Orthorhombic AuPbAlAs2 from first principles

AuPbAlAs2 was modelled from CuPbAlAs2 (Pmmm; itself a randomly generated crystal) by replacing Cu by Au.

Structure relaxed by LDA in the program VASP. Relaxed separately: the machine-learned potential PET-OMat-S.

Computing times, on virtual CPUs of a shared server
Method | k-points | One run
LDA (VASP) | 11×8×6 | 3.6 min on 2 CPUs
SCAN (VASP) | 11×8×6 | 24 min on 2 CPUs
PET-OMat-S | n/a | under 1 s on 1 CPU
One run is the wall time to compute the 5-atom cell from scratch, at fixed geometry with those k-points, plus any analysis of its bands, orbitals and charges, which differs between methods.

A machine-learned potential finds that this structure, once disturbed, distorts and gains at least 236 meV per atom. The density of states is a broadened average over interpolated bands, and can be 20% or more from the value at the Fermi level itself.

Orthorhombic, Pmmm (No. 47), with a = 3.691 Å, b = 4.979 Å, c = 7.226 Å
Al 1f (1/2, 1/2, 0)
Au 1h (1/2, 1/2, 1/2)
As 2r (0, 1/2, 0.241)
Pb 1c (0, 0, 1/2)

At 0 K, PET-OMat-S finds it unstable, with imaginary vibration at the zone centre (down to 69i cm⁻¹). In LDA it is unstable against its elements.

Formation energy (eV/atom): LDA gives 0.203, PET-OMat-S gives 0.149
Volume per atom (Å³): LDA gives 26.56, PET-OMat-S gives 28.20
Density of states at E_F (states/eV per atom): LDA gives 0.34

It has no band gap in LDA, and the states at the Fermi level are mainly As p and Au d.